Relaxed crystal structures

Ca2TaMoO6 (P21/m), relaxed in r2SCAN+U:
{"group": "P2_1/m", "cell": {"a": 5.491, "b": 7.855, "c": 5.685, "beta": 90.17}, "sites": [["Ca", "2e", 0.0096, 0.25, 0.5454], ["Ca", "2e", 0.489, 0.25, 0.062], ["Ta", "2a", 0, 0, 0], ["Mo", "2d", 0.5, 0, 0.5], ["O", "2e", 0.6088, 0.25, 0.4551], ["O", "2e", 0.9064, 0.25, 0.9672], ["O", "4f", 0.1874, 0.0508, 0.287], ["O", "4f", 0.2911, 0.0492, 0.8103]]}

Ca2TaMoO6 (P21/c), relaxed in r2SCAN+U:
{"group": "P2_1/n", "cell": {"a": 5.488, "b": 5.68, "c": 7.863, "beta": 89.72}, "sites": [["Ca", "4e", 0.9866, 0.0529, 0.2476], ["Ta", "2b", 0.5, 0, 0], ["Mo", "2c", 0, 0.5, 0], ["O", "4e", 0.1009, 0.4624, 0.2585], ["O", "4e", 0.6902, 0.2879, 0.0566], ["O", "4e", 0.7075, 0.3069, 0.4517]]}

NaSr9Fe5Mo5O30 (C2), relaxed in r2SCAN+U:
{"group": "C2", "cell": {"a": 7.832, "b": 39.946, "c": 5.539, "beta": 134.99}, "sites": [["Na", "2a", 0, -0.0002, 0], ["Sr", "2a", 0, 0.0976, 0], ["Sr", "2a", 0, 0.1988, 0], ["Sr", "2a", 0, 0.2994, 0], ["Sr", "2a", 0, 0.4001, 0], ["Sr", "2a", 0, 0.5006, 0], ["Sr", "2a", 0, 0.599, 0], ["Sr", "2a", 0, 0.699, 0], ["Sr", "2a", 0, 0.7992, 0], ["Sr", "2a", 0, 0.8996, 0], ["Fe", "2b", 0, 0.0461, 0.5], ["Fe", "2b", 0, 0.2484, 0.5], ["Fe", "2b", 0, 0.6496, 0.5], ["Fe", "2b", 0, 0.8512, 0.5], ["Fe", "2b", 0, 0.9502, 0.5], ["Mo", "2b", 0, 0.1483, 0.5], ["Mo", "2b", 0, 0.3486, 0.5], ["Mo", "2b", 0, 0.4508, 0.5], ["Mo", "2b", 0, 0.5501, 0.5], ["Mo", "2b", 0, 0.7497, 0.5], ["O", "2b", 0, 0.0991, 0.5], ["O", "2b", 0, 0.1987, 0.5], ["O", "2b", 0, 0.2998, 0.5], ["O", "2b", 0, 0.4003, 0.5], ["O", "2b", 0, 0.4975, 0.5], ["O", "2b", 0, 0.5986, 0.5], ["O", "2b", 0, 0.6996, 0.5], ["O", "2b", 0, 0.7993, 0.5], ["O", "2b", 0, 0.9002, 0.5], ["O", "2b", 0, 0.9979, 0.5], ["O", "4c", 0.2031, 0.4489, 0.9812], ["O", "4c", 0.2061, 0.149, 0.43], ["O", "4c", 0.2041, 0.3502, 0.4293], ["O", "4c", 0.2141, 0.6488, 0.9992], ["O", "4c", 0.2135, 0.8491, 1.0002], ["O", "4c", 0.2125, 0.5502, 0.424], ["O", "4c", 0.2145, 0.7496, 0.4283], ["O", "4c", 0.2239, 0.2493, 0.0183], ["O", "4c", 0.2292, 0.0473, 0.0247], ["O", "4c", 0.2272, 0.9483, 0.4337]]}

NaSr9Fe5Mo5O30 (I-4), relaxed in r2SCAN+U:
{"group": "I-4", "cell": {"a": 12.403, "c": 8.024}, "sites": [["Na", "2c", 0, 0.5, 0.25], ["Sr", "2d", 0, 0.5, 0.75], ["Sr", "8g", 0.3995, 0.2999, 0.2516], ["Sr", "8g", 0.3984, 0.3006, 0.7461], ["Fe", "2a", 0, 0, 0], ["Fe", "8g", 0.3996, 0.7991, -0.0016], ["Mo", "2b", 0, 0, 0.5], ["Mo", "8g", 0.4007, 0.8038, 0.5037], ["O", "4e", 0, 0, 0.2539], ["O", "8g", 0.3995, 0.8022, 0.262], ["O", "8g", 0.3966, 0.7948, 0.7385], ["O", "8g", 0.1602, 0.0292, 0.0024], ["O", "8g", 0.5625, 0.825, -0.0009], ["O", "8g", 0.9652, 0.6292, 0.0035], ["O", "8g", 0.3654, 0.4268, -0.0017], ["O", "8g", 0.7621, 0.228, -0.0012]]}
